Relaxed structures from a DFT study of H2 adsorbed on bare Ti(0001)

They can include metastable forms and reference structures, such as a clean host or a free molecule. Learned potentials proposed many of the starting structures, and made any amorphous part.

A slab (H2Ti64, net moment 0.6 μB), relaxed in r2SCAN+rVV10 with the first 32 atoms held:
66
Lattice="11.7103 0 0 -5.8552 10.1414 0 0 0 24" pbc="T T F"
Ti 0 1.69 5
Ti 2.928 1.69 5
Ti 5.855 1.69 5
Ti 8.783 1.69 5
Ti -1.464 4.226 5
Ti 1.464 4.226 5
Ti 4.391 4.226 5
Ti 7.319 4.226 5
Ti -2.928 6.761 5
Ti 0 6.761 5
Ti 2.928 6.761 5
Ti 5.855 6.761 5
Ti -4.391 9.296 5
Ti -1.464 9.296 5
Ti 1.464 9.296 5
Ti 4.391 9.296 5
Ti 1.464 0.845 7.313
Ti 4.391 0.845 7.313
Ti 7.319 0.845 7.313
Ti 10.246 0.845 7.313
Ti 0 3.381 7.313
Ti 2.928 3.381 7.313
Ti 5.855 3.381 7.313
Ti 8.783 3.381 7.313
Ti -1.464 5.916 7.313
Ti 1.464 5.916 7.313
Ti 4.391 5.916 7.313
Ti 7.319 5.916 7.313
Ti -2.928 8.451 7.313
Ti 0 8.451 7.313
Ti 2.928 8.451 7.313
Ti 5.855 8.451 7.313
Ti 0.001 1.688 9.773
Ti 2.931 1.693 9.776
Ti 5.86 1.688 9.773
Ti 8.786 1.689 9.774
Ti -1.46 4.225 9.774
Ti 1.471 4.222 9.775
Ti 4.391 4.222 9.776
Ti 7.322 4.225 9.773
Ti -2.924 6.759 9.775
Ti 0.002 6.759 9.773
Ti 2.931 6.762 9.773
Ti 5.859 6.759 9.773
Ti -4.387 9.294 9.773
Ti -1.461 9.294 9.773
Ti 1.467 9.295 9.775
Ti 4.394 9.295 9.775
Ti 1.464 0.845 11.972
Ti 4.392 0.845 11.972
Ti 7.32 0.845 11.975
Ti 10.247 0.845 11.976
Ti 0.001 3.381 11.972
Ti 2.928 3.381 11.984
Ti 5.856 3.38 11.972
Ti 8.783 3.381 11.974
Ti -1.463 5.916 11.975
Ti 1.464 5.916 11.97
Ti 4.392 5.916 11.972
Ti 7.32 5.916 11.975
Ti -2.927 8.451 11.975
Ti 0 8.451 11.974
Ti 2.928 8.452 11.976
Ti 5.856 8.451 11.974
H 2.696 3.993 15.224
H 2.861 3.51 15.766

A slab (H2Ti64, net moment 2.6 μB), relaxed in r2SCAN+rVV10 with the first 32 atoms held:
66
Lattice="11.7103 0 0 -5.8552 10.1414 0 0 0 24" pbc="T T F"
Ti 0 1.69 5
Ti 2.928 1.69 5
Ti 5.855 1.69 5
Ti 8.783 1.69 5
Ti -1.464 4.226 5
Ti 1.464 4.226 5
Ti 4.391 4.226 5
Ti 7.319 4.226 5
Ti -2.928 6.761 5
Ti 0 6.761 5
Ti 2.928 6.761 5
Ti 5.855 6.761 5
Ti -4.391 9.296 5
Ti -1.464 9.296 5
Ti 1.464 9.296 5
Ti 4.391 9.296 5
Ti 1.464 0.845 7.313
Ti 4.391 0.845 7.313
Ti 7.319 0.845 7.313
Ti 10.246 0.845 7.313
Ti 0 3.381 7.313
Ti 2.928 3.381 7.313
Ti 5.855 3.381 7.313
Ti 8.783 3.381 7.313
Ti -1.464 5.916 7.313
Ti 1.464 5.916 7.313
Ti 4.391 5.916 7.313
Ti 7.319 5.916 7.313
Ti -2.928 8.451 7.313
Ti 0 8.451 7.313
Ti 2.928 8.451 7.313
Ti 5.855 8.451 7.313
Ti -0.016 1.686 9.749
Ti 2.941 1.692 9.749
Ti 7.333 4.227 9.74
Ti -4.395 9.274 9.749
Ti 5.846 1.667 9.791
Ti 8.784 1.699 9.772
Ti -1.449 4.245 9.772
Ti 1.5 4.191 9.796
Ti 4.369 4.221 9.79
Ti 5.865 6.746 9.771
Ti -2.9 6.756 9.773
Ti 0.005 6.759 9.786
Ti 2.939 6.776 9.766
Ti -1.469 9.337 9.796
Ti 1.489 9.29 9.766
Ti 4.398 9.294 9.784
Ti 1.46 0.837 11.933
Ti 5.883 3.397 11.946
Ti 7.325 0.837 11.967
Ti 10.239 0.838 11.972
Ti -0.015 3.366 11.962
Ti 8.787 3.39 11.955
Ti -1.453 5.919 11.995
Ti 1.494 5.884 11.959
Ti 4.39 5.921 11.968
Ti 7.332 5.912 11.957
Ti -2.94 8.441 11.961
Ti 2.921 8.443 11.986
Ti 5.85 8.44 11.97
Ti -0.007 8.49 11.96
Ti 4.34 0.924 12.082
Ti 2.97 3.291 12.082
H 2.772 1.598 13.083
H 4.555 2.627 13.074

A slab (H2Ti64, net moment 12.5 μB), relaxed in rev-vdW-DF2 with the first 32 atoms held:
66
Lattice="11.6682 0 0 -5.8341 10.1049 0 0 0 23.9136" pbc="T T F"
Ti 0 1.684 4.982
Ti 2.917 1.684 4.982
Ti 5.834 1.684 4.982
Ti 8.751 1.684 4.982
Ti -1.459 4.211 4.982
Ti 1.459 4.211 4.982
Ti 4.375 4.211 4.982
Ti 7.293 4.211 4.982
Ti -2.917 6.737 4.982
Ti 0 6.737 4.982
Ti 2.917 6.737 4.982
Ti 5.834 6.737 4.982
Ti -4.375 9.262 4.982
Ti -1.459 9.262 4.982
Ti 1.459 9.262 4.982
Ti 4.375 9.262 4.982
Ti 1.459 0.842 7.287
Ti 4.375 0.842 7.287
Ti 7.293 0.842 7.287
Ti 10.209 0.842 7.287
Ti 0 3.369 7.287
Ti 2.918 3.369 7.287
Ti 5.834 3.369 7.287
Ti 8.751 3.369 7.287
Ti -1.459 5.895 7.287
Ti 1.459 5.895 7.287
Ti 4.375 5.895 7.287
Ti 7.293 5.895 7.287
Ti -2.917 8.421 7.287
Ti 0 8.421 7.287
Ti 2.918 8.421 7.287
Ti 5.834 8.421 7.287
Ti 5.825 6.71 9.63
Ti -0.01 1.653 9.665
Ti 2.85 1.697 9.703
Ti 5.826 1.696 9.683
Ti 8.787 1.692 9.697
Ti -1.507 4.239 9.663
Ti 1.488 4.24 9.657
Ti 4.376 4.178 9.664
Ti 7.256 4.189 9.663
Ti -2.949 6.743 9.688
Ti -0.021 6.723 9.69
Ti 2.925 6.755 9.686
Ti -1.457 9.248 9.67
Ti 1.434 9.244 9.674
Ti -4.352 9.301 9.699
Ti 4.332 9.302 9.701
Ti 4.343 0.836 11.804
Ti 7.325 0.834 11.811
Ti 0.006 3.374 11.778
Ti 2.925 3.399 11.846
Ti 8.73 3.398 11.832
Ti 1.453 5.912 11.84
Ti 4.395 5.872 11.815
Ti 7.275 5.873 11.829
Ti -2.895 8.421 11.844
Ti 2.9 8.427 11.848
Ti 5.835 8.389 11.773
Ti 5.83 3.356 11.86
Ti -1.458 5.907 11.857
Ti -0.001 8.42 11.85
Ti 1.379 0.857 11.958
Ti 10.288 0.87 11.954
H 5.826 9.914 12.933
H 0.004 1.875 12.958

A slab (H2Ti64, net moment 4.2 μB), relaxed in vdW-DF2 with the first 32 atoms held:
66
Lattice="11.8977 0 0 -5.9488 10.3037 0 0 0 24.384" pbc="T T F"
Ti 0 1.717 5.08
Ti 2.975 1.717 5.08
Ti 5.949 1.717 5.08
Ti 8.924 1.717 5.08
Ti -1.487 4.294 5.08
Ti 1.487 4.294 5.08
Ti 4.461 4.294 5.08
Ti 7.436 4.294 5.08
Ti -2.975 6.869 5.08
Ti 0 6.869 5.08
Ti 2.975 6.869 5.08
Ti 5.949 6.869 5.08
Ti -4.461 9.445 5.08
Ti -1.487 9.445 5.08
Ti 1.487 9.445 5.08
Ti 4.461 9.445 5.08
Ti 1.487 0.859 7.43
Ti 4.461 0.859 7.43
Ti 7.436 0.859 7.43
Ti 10.41 0.859 7.43
Ti 0 3.435 7.43
Ti 2.975 3.435 7.43
Ti 5.949 3.435 7.43
Ti 8.924 3.435 7.43
Ti -1.487 6.011 7.43
Ti 1.487 6.011 7.43
Ti 4.461 6.011 7.43
Ti 7.436 6.011 7.43
Ti -2.975 8.586 7.43
Ti 0 8.586 7.43
Ti 2.975 8.586 7.43
Ti 5.949 8.586 7.43
Ti 1.48 4.34 9.84
Ti -1.454 9.426 9.843
Ti 4.413 9.426 9.843
Ti 0.049 1.682 9.873
Ti 2.913 1.682 9.873
Ti 5.931 1.741 9.867
Ti 8.926 1.743 9.873
Ti -1.509 4.275 9.877
Ti 4.467 4.272 9.876
Ti 7.425 4.298 9.871
Ti -3.006 6.869 9.866
Ti -0.004 6.873 9.872
Ti 2.96 6.876 9.872
Ti 5.968 6.871 9.87
Ti 1.48 9.442 9.872
Ti -4.468 9.509 9.871
Ti 4.432 0.839 12.039
Ti 10.453 0.842 12.042
Ti 0.039 3.4 12.036
Ti 2.936 3.404 12.035
Ti 4.468 6.009 12.047
Ti -2.966 8.621 12.03
Ti 5.945 8.626 12.03
Ti 7.436 0.859 12.052
Ti 5.968 3.432 12.093
Ti 8.906 3.44 12.094
Ti -1.491 6.011 12.053
Ti 1.49 6.008 12.081
Ti 7.443 5.995 12.09
Ti 0.012 8.577 12.085
Ti 2.972 8.58 12.085
Ti 1.491 0.853 12.342
H 1.909 0.648 14.419
H 1.155 0.801 14.446

A slab (H2Ti64, net moment 3.2 μB), relaxed in RPBE with the first 32 atoms held:
66
Lattice="11.8731 0 0 -5.9366 10.2824 0 0 0 24.3336" pbc="T T F"
Ti 0 1.714 5.069
Ti 2.969 1.714 5.069
Ti 5.936 1.714 5.069
Ti 8.905 1.714 5.069
Ti -1.484 4.285 5.069
Ti 1.484 4.285 5.069
Ti 4.452 4.285 5.069
Ti 7.421 4.285 5.069
Ti -2.969 6.855 5.069
Ti 0 6.855 5.069
Ti 2.969 6.855 5.069
Ti 5.936 6.855 5.069
Ti -4.452 9.425 5.069
Ti -1.484 9.425 5.069
Ti 1.484 9.425 5.069
Ti 4.452 9.425 5.069
Ti 1.484 0.857 7.415
Ti 4.452 0.857 7.415
Ti 7.421 0.857 7.415
Ti 10.388 0.857 7.415
Ti 0 3.428 7.415
Ti 2.969 3.428 7.415
Ti 5.936 3.428 7.415
Ti 8.905 3.428 7.415
Ti -1.484 5.998 7.415
Ti 1.484 5.998 7.415
Ti 4.452 5.998 7.415
Ti 7.421 5.998 7.415
Ti -2.969 8.569 7.415
Ti 0 8.569 7.415
Ti 2.969 8.569 7.415
Ti 5.936 8.569 7.415
Ti 0.019 1.715 9.841
Ti 2.95 1.718 9.842
Ti 5.944 1.716 9.857
Ti 8.898 1.717 9.857
Ti -1.478 4.273 9.864
Ti 1.485 4.296 9.851
Ti 4.446 4.272 9.864
Ti 7.421 4.294 9.863
Ti -2.973 6.856 9.864
Ti 0.006 6.856 9.858
Ti 2.963 6.857 9.857
Ti 5.944 6.856 9.864
Ti -4.454 9.439 9.851
Ti -1.486 9.416 9.851
Ti 1.486 9.434 9.86
Ti 4.453 9.414 9.85
Ti 4.444 0.858 12.036
Ti 10.399 0.855 12.034
Ti 1.487 0.845 12.135
Ti 7.422 0.86 12.069
Ti 0.023 3.409 12.067
Ti 2.949 3.41 12.071
Ti 5.94 3.428 12.064
Ti 8.904 3.429 12.064
Ti -1.48 5.996 12.056
Ti 1.487 5.994 12.068
Ti 4.452 5.995 12.055
Ti 7.423 5.999 12.076
Ti -2.982 8.578 12.074
Ti 0.001 8.569 12.058
Ti 2.97 8.568 12.06
Ti 5.951 8.578 12.077
H 1.417 0.5 14.114
H 1.451 1.318 14.085

A slab (H2Ti64, net moment 12.5 μB), relaxed in rev-vdW-DF2 with the first 32 atoms held:
66
Lattice="11.6682 0 0 -5.8341 10.1049 0 0 0 23.9136" pbc="T T F"
Ti 0 1.684 4.982
Ti 2.917 1.684 4.982
Ti 5.834 1.684 4.982
Ti 8.751 1.684 4.982
Ti -1.459 4.211 4.982
Ti 1.459 4.211 4.982
Ti 4.375 4.211 4.982
Ti 7.293 4.211 4.982
Ti -2.917 6.737 4.982
Ti 0 6.737 4.982
Ti 2.917 6.737 4.982
Ti 5.834 6.737 4.982
Ti -4.375 9.262 4.982
Ti -1.459 9.262 4.982
Ti 1.459 9.262 4.982
Ti 4.375 9.262 4.982
Ti 1.459 0.842 7.287
Ti 4.375 0.842 7.287
Ti 7.293 0.842 7.287
Ti 10.209 0.842 7.287
Ti 0 3.369 7.287
Ti 2.918 3.369 7.287
Ti 5.834 3.369 7.287
Ti 8.751 3.369 7.287
Ti -1.459 5.895 7.287
Ti 1.459 5.895 7.287
Ti 4.375 5.895 7.287
Ti 7.293 5.895 7.287
Ti -2.917 8.421 7.287
Ti 0 8.421 7.287
Ti 2.918 8.421 7.287
Ti 5.834 8.421 7.287
Ti 7.307 4.23 9.63
Ti 5.811 1.647 9.7
Ti -0.043 1.708 9.663
Ti 2.932 1.702 9.665
Ti 8.732 1.711 9.687
Ti -1.459 4.25 9.664
Ti 1.472 4.178 9.697
Ti 4.323 4.222 9.702
Ti -2.892 6.745 9.664
Ti -0.017 6.737 9.686
Ti 5.829 6.722 9.686
Ti 2.918 6.766 9.674
Ti -4.391 9.227 9.657
Ti -1.498 9.314 9.703
Ti 1.473 9.266 9.67
Ti 4.371 9.281 9.693
Ti 1.456 0.831 11.787
Ti 7.304 0.822 11.839
Ti -0.034 3.371 11.829
Ti 5.865 3.382 11.779
Ti 8.758 3.396 11.831
Ti 1.482 5.868 11.815
Ti 4.363 5.904 11.842
Ti 7.322 5.885 11.821
Ti -2.94 8.397 11.836
Ti 5.815 8.416 11.843
Ti -0.011 8.453 11.808
Ti 10.2 0.834 11.853
Ti -1.451 5.902 11.864
Ti 2.913 8.418 11.856
Ti 4.322 0.905 11.957
Ti 2.935 3.282 11.953
H 4.537 2.626 12.936
H 2.756 1.585 12.961

A slab (H2Ti64, net moment 4 μB), relaxed in vdW-DF2 with the first 32 atoms held:
66
Lattice="11.8977 0 0 -5.9488 10.3037 0 0 0 24.384" pbc="T T F"
Ti 0 1.717 5.08
Ti 2.975 1.717 5.08
Ti 5.949 1.717 5.08
Ti 8.924 1.717 5.08
Ti -1.487 4.294 5.08
Ti 1.487 4.294 5.08
Ti 4.461 4.294 5.08
Ti 7.436 4.294 5.08
Ti -2.975 6.869 5.08
Ti 0 6.869 5.08
Ti 2.975 6.869 5.08
Ti 5.949 6.869 5.08
Ti -4.461 9.445 5.08
Ti -1.487 9.445 5.08
Ti 1.487 9.445 5.08
Ti 4.461 9.445 5.08
Ti 1.487 0.859 7.43
Ti 4.461 0.859 7.43
Ti 7.436 0.859 7.43
Ti 10.41 0.859 7.43
Ti 0 3.435 7.43
Ti 2.975 3.435 7.43
Ti 5.949 3.435 7.43
Ti 8.924 3.435 7.43
Ti -1.487 6.011 7.43
Ti 1.487 6.011 7.43
Ti 4.461 6.011 7.43
Ti 7.436 6.011 7.43
Ti -2.975 8.586 7.43
Ti 0 8.586 7.43
Ti 2.975 8.586 7.43
Ti 5.949 8.586 7.43
Ti -1.489 4.328 9.848
Ti 7.444 4.307 9.82
Ti -2.953 6.872 9.848
Ti -4.479 9.415 9.847
Ti -0.038 1.735 9.852
Ti 2.983 1.729 9.857
Ti 5.923 1.687 9.895
Ti 8.91 1.742 9.875
Ti 1.508 4.268 9.888
Ti 4.415 4.296 9.896
Ti -0.013 6.871 9.881
Ti 2.971 6.893 9.859
Ti 5.95 6.857 9.875
Ti 1.497 9.444 9.856
Ti -1.515 9.495 9.895
Ti 4.459 9.461 9.878
Ti 1.476 0.844 12.03
Ti -0.036 3.443 12.05
Ti 5.985 3.453 12.023
Ti -0.01 8.623 12.049
Ti 7.452 0.834 12.063
Ti 10.401 0.849 12.083
Ti 8.928 3.465 12.059
Ti -1.484 6.016 12.089
Ti 1.511 5.982 12.054
Ti 4.444 6.026 12.065
Ti 7.465 5.998 12.053
Ti -2.994 8.556 12.055
Ti 2.973 8.584 12.081
Ti 5.93 8.584 12.076
Ti 4.405 0.921 12.197
Ti 2.99 3.345 12.193
H 2.797 1.608 13.19
H 4.636 2.683 13.165

A slab (H2Ti64, net moment 3.6 μB), relaxed in RPBE with the first 32 atoms held:
66
Lattice="11.8731 0 0 -5.9366 10.2824 0 0 0 24.3336" pbc="T T F"
Ti 0 1.714 5.069
Ti 2.969 1.714 5.069
Ti 5.936 1.714 5.069
Ti 8.905 1.714 5.069
Ti -1.484 4.285 5.069
Ti 1.484 4.285 5.069
Ti 4.452 4.285 5.069
Ti 7.421 4.285 5.069
Ti -2.969 6.855 5.069
Ti 0 6.855 5.069
Ti 2.969 6.855 5.069
Ti 5.936 6.855 5.069
Ti -4.452 9.425 5.069
Ti -1.484 9.425 5.069
Ti 1.484 9.425 5.069
Ti 4.452 9.425 5.069
Ti 1.484 0.857 7.415
Ti 4.452 0.857 7.415
Ti 7.421 0.857 7.415
Ti 10.388 0.857 7.415
Ti 0 3.428 7.415
Ti 2.969 3.428 7.415
Ti 5.936 3.428 7.415
Ti 8.905 3.428 7.415
Ti -1.484 5.998 7.415
Ti 1.484 5.998 7.415
Ti 4.452 5.998 7.415
Ti 7.421 5.998 7.415
Ti -2.969 8.569 7.415
Ti 0 8.569 7.415
Ti 2.969 8.569 7.415
Ti 5.936 8.569 7.415
Ti -0.025 1.717 9.837
Ti 2.993 1.728 9.832
Ti 7.435 4.29 9.824
Ti -4.461 9.4 9.838
Ti 5.923 1.682 9.877
Ti 8.9 1.727 9.862
Ti 1.52 4.246 9.88
Ti -1.473 4.308 9.853
Ti 4.42 4.29 9.876
Ti -0.011 6.848 9.872
Ti 5.945 6.843 9.862
Ti -2.942 6.852 9.853
Ti 2.973 6.873 9.851
Ti 1.503 9.417 9.852
Ti 4.456 9.427 9.866
Ti -1.498 9.475 9.88
Ti 1.495 0.861 12.02
Ti -0.018 3.419 12.05
Ti 5.96 3.439 12.028
Ti 1.508 5.972 12.044
Ti 7.434 5.989 12.05
Ti -0.009 8.6 12.046
Ti 7.427 0.842 12.056
Ti 10.387 0.847 12.064
Ti 8.906 3.441 12.05
Ti -1.483 5.997 12.089
Ti 4.445 6.009 12.058
Ti -2.982 8.553 12.051
Ti 2.965 8.565 12.076
Ti 5.927 8.568 12.065
Ti 4.393 0.932 12.175
Ti 3.007 3.339 12.174
H 2.817 1.626 13.187
H 4.61 2.661 13.165
